Relaxed crystal structures

LaBiO2Te (Cmcm), relaxed in r2SCAN:
{"group": "Cmcm", "cell": {"a": 5.748, "b": 12.927, "c": 5.75}, "sites": [["Bi", "4c", 0, 0.0874, 0.25], ["La", "4c", 0, 0.4, 0.25], ["Te", "4c", 0, 0.7464, 0.25], ["O", "8e", 0.2422, 0, 0]]}

PbBi4Ta2O11Te (Pmc21), relaxed in r2SCAN:
{"group": "Pmc2_1", "cell": {"a": 19.023, "b": 5.588, "c": 5.618}, "sites": [["Pb", "2a", 0, 0.2544, 0.9871], ["Bi", "4c", 0.265, 0.7674, 0.4109], ["Bi", "4c", 0.3958, 0.2612, 0.4409], ["Ta", "4c", 0.1115, 0.2493, 0.51], ["O", "2a", 0, 0.2842, 0.5441], ["O", "4c", 0.2088, 0.2035, 0.539], ["O", "4c", 0.0949, 0.9937, 0.7728], ["O", "4c", 0.1108, 0.4859, 0.7913], ["O", "4c", 0.3313, 0.9925, 0.7086], ["O", "4c", 0.3305, 0.4903, 0.7133], ["Te", "2b", 0.5, 0.7496, 0.47]]}

PbBi4Nb2O11Te (Pmc21), relaxed in r2SCAN:
{"group": "Pmc2_1", "cell": {"a": 18.906, "b": 5.613, "c": 5.66}, "sites": [["Pb", "2a", 0, 0.2554, 0.9734], ["Bi", "4c", 0.2644, 0.7673, 0.4072], ["Bi", "4c", 0.3953, 0.2612, 0.4366], ["Nb", "4c", 0.1118, 0.2503, 0.4962], ["O", "2a", 0, 0.2871, 0.5461], ["O", "4c", 0.2088, 0.2036, 0.54], ["O", "4c", 0.095, 0.9892, 0.7689], ["O", "4c", 0.1117, 0.4811, 0.7958], ["O", "4c", 0.331, 0.992, 0.7089], ["O", "4c", 0.33, 0.4902, 0.7134], ["Te", "2b", 0.5, 0.7496, 0.474]]}

SrBi4Ta2O11Te (Pmc21), relaxed in r2SCANh:
{"group": "Pmc2_1", "cell": {"a": 18.977, "b": 5.561, "c": 5.579}, "sites": [["Sr", "2a", 0, 0.2528, 0.0124], ["Bi", "4c", 0.2643, 0.7695, 0.4101], ["Bi", "4c", 0.3955, 0.2626, 0.4392], ["Ta", "4c", 0.1096, 0.2485, 0.5134], ["O", "2a", 0, 0.2881, 0.5307], ["O", "4c", 0.2071, 0.1978, 0.538], ["O", "4c", 0.0905, 0.9926, 0.7688], ["O", "4c", 0.1083, 0.4896, 0.7847], ["O", "4c", 0.3304, 0.9909, 0.7076], ["O", "4c", 0.3305, 0.4881, 0.7129], ["Te", "2b", 0.5, 0.7492, 0.4679]]}

CaBi4Nb2O11Te (Pmc21), relaxed in r2SCANh:
{"group": "Pmc2_1", "cell": {"a": 18.819, "b": 5.5, "c": 5.562}, "sites": [["Ca", "2a", 0, 0.2439, 0.9716], ["Bi", "4c", 0.2611, 0.7713, 0.4202], ["Bi", "4c", 0.3943, 0.2642, 0.4428], ["Nb", "4c", 0.1069, 0.2561, 0.4983], ["O", "2a", 0, 0.3304, 0.5556], ["O", "4c", 0.2025, 0.1764, 0.5351], ["O", "4c", 0.0806, 0.9601, 0.747], ["O", "4c", 0.1135, 0.4509, 0.8263], ["O", "4c", 0.3278, 0.9903, 0.708], ["O", "4c", 0.3281, 0.4898, 0.7097], ["Te", "2b", 0.5, 0.7495, 0.4648]]}

Bi4W2O11Te (P2/c), relaxed in r2SCANh:
{"group": "P2/c", "cell": {"a": 18.289, "b": 5.504, "c": 5.526, "beta": 93.07}, "sites": [["Bi", "4g", 0.2537, 0.767, 0.1679], ["Bi", "4g", 0.3911, 0.2607, 0.2205], ["W", "4g", 0.099, 0.2528, 0.1814], ["O", "2e", 0, 0.307, 0.25], ["O", "4g", 0.1959, 0.1843, 0.2671], ["O", "4g", 0.0854, 0.9671, 0.4528], ["O", "4g", 0.1138, 0.4833, 0.5034], ["O", "4g", 0.323, 0.9938, 0.4668], ["O", "4g", 0.3223, 0.4916, 0.4682], ["Te", "2f", 0.5, 0.75, 0.25]]}

SrYBi3Nb2O11Te (P21), relaxed in r2SCANh:
{"group": "P2_1", "cell": {"a": 5.556, "b": 5.584, "c": 19.007, "beta": 92.02}, "sites": [["Sr", "2a", 0.2507, 1.008, -0.0001], ["Y", "2a", 0.8068, 0.4045, 0.7309], ["Bi", "2a", 0.7286, 0.4034, 0.2681], ["Bi", "2a", 0.2386, 0.4119, 0.3928], ["Bi", "2a", 0.2783, 0.4, 0.6026], ["Nb", "2a", 0.2586, 0.5136, 0.1104], ["Nb", "2a", 0.2382, 0.5107, 0.8915], ["O", "2a", 0.3006, 0.5446, 0.0002], ["O", "2a", 0.2053, 0.5628, 0.2047], ["O", "2a", 0.1414, 0.5238, 0.7959], ["O", "2a", 0.9911, 0.7702, 0.0857], ["O", "2a", 0.9725, 0.7715, 0.9116], ["O", "2a", 0.4882, 0.8121, 0.1113], ["O", "2a", 0.4653, 0.8078, 0.8854], ["O", "2a", 0.9707, 0.6726, 0.3347], ["O", "2a", 1.0251, 0.6853, 0.6671], ["O", "2a", 0.4819, 0.6711, 0.3304], ["O", "2a", 0.5308, 0.6735, 0.6801], ["Te", "2a", 0.7541, 0.4406, 0.5024]]}

SrLaBi3Nb2O11Te (P21), relaxed in r2SCANh:
{"group": "P2_1", "cell": {"a": 5.561, "b": 5.581, "c": 18.814, "beta": 89.93}, "sites": [["Sr", "2a", 0.2474, 0.9796, 0.0007], ["La", "2a", 0.7564, 0.4528, 0.7454], ["Bi", "2a", 0.7635, 0.4603, 0.2694], ["Bi", "2a", 0.2563, 0.458, 0.3943], ["Bi", "2a", 0.2555, 0.4581, 0.6055], ["Nb", "2a", 0.25, 0.4894, 0.1112], ["Nb", "2a", 0.2519, 0.4895, 0.8882], ["O", "2a", 0.3007, 0.5207, 0.0005], ["O", "2a", 0.1977, 0.5167, 0.2075], ["O", "2a", 0.1846, 0.5032, 0.7929], ["O", "2a", 0.9704, 0.739, 0.0892], ["O", "2a", 0.9781, 0.7393, 0.9084], ["O", "2a", 0.455, 0.8055, 0.1173], ["O", "2a", 0.4725, 0.7913, 0.8872], ["O", "2a", 0.9932, 0.7137, 0.3314], ["O", "2a", 1.0002, 0.7254, 0.6698], ["O", "2a", 0.5071, 0.713, 0.3279], ["O", "2a", 0.4959, 0.7207, 0.6738], ["Te", "2a", 0.7514, 0.4771, 0.5037]]}

PbLaBi3Nb2O11Te (P21), relaxed in r2SCAN:
{"group": "P2_1", "cell": {"a": 5.589, "b": 5.619, "c": 18.87, "beta": 89.92}, "sites": [["Pb", "2a", 0.2565, 0.962, 0.0006], ["La", "2a", 0.7558, 0.4526, 0.7446], ["Bi", "2a", 0.7631, 0.4606, 0.2702], ["Bi", "2a", 0.2565, 0.4589, 0.3946], ["Bi", "2a", 0.2546, 0.459, 0.605], ["Nb", "2a", 0.2495, 0.4864, 0.1135], ["Nb", "2a", 0.2511, 0.4868, 0.8855], ["O", "2a", 0.2984, 0.5303, 0.0008], ["O", "2a", 0.2026, 0.52, 0.2097], ["O", "2a", 0.1909, 0.5036, 0.7901], ["O", "2a", 0.9724, 0.7415, 0.0939], ["O", "2a", 0.9793, 0.7408, 0.9031], ["O", "2a", 0.4559, 0.8065, 0.1192], ["O", "2a", 0.4724, 0.7921, 0.8848], ["O", "2a", 0.994, 0.7148, 0.3321], ["O", "2a", -0.0007, 0.7257, 0.6692], ["O", "2a", 0.5072, 0.7143, 0.3284], ["O", "2a", 0.4963, 0.7215, 0.6733], ["Te", "2a", 0.7514, 0.4788, 0.5035]]}

PbLaBi3Nb2O11Te (P21/m), relaxed in r2SCAN:
{"group": "P2_1/m", "cell": {"a": 5.56, "b": 5.545, "c": 19.662, "beta": 90.49}, "sites": [["Pb", "2e", 0.2488, 0.25, 0.2634], ["La", "2e", 0.2382, 0.25, 1], ["Bi", "2e", 0.2648, 0.25, 0.725], ["Bi", "2e", 0.7512, 0.25, 0.3952], ["Bi", "2e", 0.7582, 0.25, 0.6047], ["Nb", "2e", 0.7443, 0.25, 0.8867], ["Nb", "2e", 0.7499, 0.25, 0.1137], ["O", "2e", 0.6914, 0.25, 0.7969], ["O", "2e", 0.7063, 0.25, 0.2035], ["O", "2e", 0.8086, 0.25, 0.9999], ["O", "4f", 0.0028, 0.5, 0.1044], ["O", "4f", 0.012, 0.0063, 0.6665], ["O", "4f", 0.4977, 0.5002, 0.9163], ["O", "4f", 0.4996, 0.0058, 0.667], ["Te", "2e", 0.2492, 0.25, 0.4962]]}

PbLaBi3Nb2O11Te (C2/m), relaxed in r2SCAN:
{"group": "C2/m", "cell": {"a": 7.867, "b": 7.842, "c": 19.657, "beta": 90.58}, "sites": [["Pb", "4i", 0.2474, 0, 0.2636], ["La", "4i", 0.2391, 0, 0.9999], ["Bi", "4i", 0.2624, 0, 0.7251], ["Bi", "8j", 0.0032, 0.2465, 0.6047], ["Nb", "8j", 0.0024, 0.2521, 0.1135], ["O", "4g", 0, 0.2027, 0], ["O", "4i", 0.0008, 0, 0.8891], ["O", "4i", 0.0112, 0, 0.6666], ["O", "4i", 0.4966, 0, 0.9195], ["O", "4i", 0.4989, 0, 0.6667], ["O", "8j", 0.0072, 0.2865, 0.2033], ["O", "8j", 0.2453, 0.2559, 0.3332], ["O", "8j", 0.248, 0.2524, 0.9075], ["Te", "4i", 0.2495, 0, 0.4962]]}

PbBi4Ta2O11Te (P21), relaxed in r2SCAN:
{"group": "P2_1", "cell": {"a": 5.509, "b": 5.548, "c": 19.943, "beta": 89.73}, "sites": [["Bi", "2a", 0.284, 0.8908, 0], ["Pb", "2a", 0.7476, 0.4548, 0.7307], ["Bi", "2a", 0.7566, 0.455, 0.2806], ["Bi", "2a", 0.2536, 0.4554, 0.4], ["Bi", "2a", 0.2498, 0.4554, 0.6002], ["Ta", "2a", 0.2419, 0.4598, 0.1167], ["Ta", "2a", 0.2457, 0.4598, 0.8833], ["O", "2a", 0.3146, 0.4961, 0], ["O", "2a", 0.2207, 0.4584, 0.2055], ["O", "2a", 0.229, 0.4579, 0.7945], ["O", "2a", 0.9769, 0.6984, 0.0912], ["O", "2a", 0.9797, 0.6983, 0.9088], ["O", "2a", 0.4575, 0.7639, 0.1025], ["O", "2a", 0.4608, 0.7641, 0.8973], ["O", "2a", 0.9975, 0.6996, 0.3367], ["O", "2a", 0.0024, 0.7115, 0.6632], ["O", "2a", 0.5087, 0.6994, 0.3372], ["O", "2a", 0.4912, 0.7118, 0.6628], ["Te", "2a", 0.7496, 0.4556, 0.5035]]}

PbBi4Ta2O11Te (Ima2), relaxed in r2SCAN:
{"group": "Ima2", "cell": {"a": 38.049, "b": 5.588, "c": 5.62}, "sites": [["Pb", "4b", 0.25, 0.5048, 0.9865], ["Bi", "8c", 0.1175, 0.0147, 0.4094], ["Bi", "8c", 0.0521, 0.5083, 0.4403], ["Ta", "8c", 0.1942, 0.4993, 0.5098], ["O", "4b", 0.25, 0.533, 0.5444], ["O", "8c", 0.1455, 0.4571, 0.5392], ["O", "8c", 0.2023, 0.2438, 0.7728], ["O", "8c", 0.1948, 0.7358, 0.7915], ["O", "8c", 0.0843, 0.2435, 0.7086], ["O", "8c", 0.0847, 0.7411, 0.7123], ["Te", "4a", 0, 0, 0.4696]]}

PbBi4Ta2O11Te (P2/c), relaxed in r2SCAN:
{"group": "P2/c", "cell": {"a": 19.057, "b": 5.581, "c": 5.589, "beta": 92.06}, "sites": [["Pb", "2e", 0, 0.2524, 0.75], ["Bi", "4g", 0.2649, 0.7716, 0.1758], ["Bi", "4g", 0.3959, 0.2639, 0.2238], ["Ta", "4g", 0.1114, 0.2491, 0.256], ["O", "2e", 0, 0.2903, 0.25], ["O", "4g", 0.2084, 0.1916, 0.2874], ["O", "4g", 0.0927, 0.997, 0.5099], ["O", "4g", 0.1125, 0.4933, 0.52], ["O", "4g", 0.3312, 0.9916, 0.4746], ["O", "4g", 0.3305, 0.4888, 0.4797], ["Te", "2f", 0.5, 0.7493, 0.25]]}
